Relaxed surfaces of TaTiN3 (Pnma)

Miller indices refer to the conventional cell with roughly a = 5.5 Å, b = 3.0 Å, c = 11.7 Å. A slab's termination, or an adsorbate's site, needn't be the most stable one. Unless it was free, the lattice is the bulk crystal's, which may come from another functional.

A (100) slab (24 N, 8 Ta and 8 Ti atoms), relaxed in r2SCAN:
40
Lattice="2.9472 0 0 0 11.774 0 0 0 25.5827" pbc="T T F"
N 0.737 9.975 7.571
N 0.737 3.441 7.869
N 2.21 6.77 7.933
Ta 0.737 8.103 8.377
Ti 2.21 10.949 8.456
N 0.737 0.842 8.574
Ti 0.737 5.15 8.66
Ta 2.21 2.4 8.845
N 2.21 9.168 9.505
N 2.21 4.583 9.797
N 0.737 7.249 10.365
N 0.737 2.46 10.581
N 2.21 11.125 10.712
Ta 0.737 9.493 11.038
Ti 0.737 0.636 11.42
Ti 2.21 6.546 11.46
Ta 2.21 3.5 11.761
N 0.737 5.068 12.005
N 2.21 8.52 12.207
N 2.21 1.301 12.597
N 0.737 10.473 12.986
N 0.737 3.254 13.376
N 2.21 6.706 13.578
Ta 0.737 8.274 13.822
Ti 0.737 5.228 14.123
Ti 2.21 11.138 14.163
Ta 2.21 2.281 14.545
N 0.737 0.649 14.871
N 2.21 9.314 15.002
N 2.21 4.525 15.218
N 0.737 7.191 15.786
N 0.737 2.606 16.078
Ta 0.737 9.374 16.738
Ti 2.21 6.624 16.923
N 2.21 10.932 17.009
Ti 0.737 0.825 17.127
Ta 2.21 3.671 17.206
N 0.737 5.004 17.65
N 2.21 8.333 17.714
N 2.21 1.799 18.012

A (102) slab (36 N, 12 Ta and 12 Ti atoms), relaxed in r2SCAN:
60
Lattice="2.9472 0 0 0 16.1619 0 0 0 28.5374" pbc="T T F"
N 0.737 3.101 8.136
N 0.737 13.528 8.367
Ti 2.21 1.984 8.876
N 2.21 8.401 9.293
N 2.21 11.167 9.324
N 2.21 5.873 9.387
Ti 0.737 9.95 9.43
Ta 0.737 4.476 9.496
Ta 2.21 13.2 9.491
N 0.737 0.836 9.714
Ta 0.737 7.303 10.275
N 2.21 3.21 10.4
N 0.737 14.727 10.842
Ta 2.21 16.142 11.073
N 0.737 12.384 11.235
N 0.737 9.64 11.289
N 0.737 5.193 11.624
Ti 2.21 11.149 11.717
N 2.21 7.478 11.847
Ti 0.737 3.11 11.995
N 0.737 1.087 12.347
Ti 0.737 13.833 12.691
Ti 2.21 5.651 12.901
N 2.21 15.129 13.003
N 2.21 3.244 13.21
Ta 0.737 8.543 13.155
N 2.21 10.071 13.466
N 2.21 12.415 13.461
Ta 2.21 1.007 13.959
N 2.21 7.275 14.152
N 0.737 5.095 14.385
Ta 0.737 11.362 14.578
N 0.737 2.298 15.071
N 0.737 16.117 15.076
N 0.737 9.126 15.327
Ta 2.21 3.827 15.382
N 0.737 13.402 15.534
Ti 0.737 6.719 15.637
Ti 2.21 14.699 15.846
N 2.21 11.282 16.191
Ti 2.21 9.26 16.542
N 0.737 4.891 16.691
Ti 0.737 1.22 16.821
N 2.21 7.177 16.913
N 2.21 2.73 17.249
N 2.21 16.148 17.302
Ta 0.737 12.39 17.465
N 2.21 13.805 17.695
N 0.737 9.16 18.137
Ta 2.21 5.066 18.263
N 2.21 11.534 18.823
Ta 2.21 7.894 19.042
Ta 0.737 15.331 19.047
Ti 2.21 2.419 19.107
N 0.737 1.203 19.213
N 0.737 3.969 19.244
N 0.737 6.497 19.15
Ti 0.737 10.385 19.661
N 2.21 15.004 20.17
N 2.21 9.269 20.402
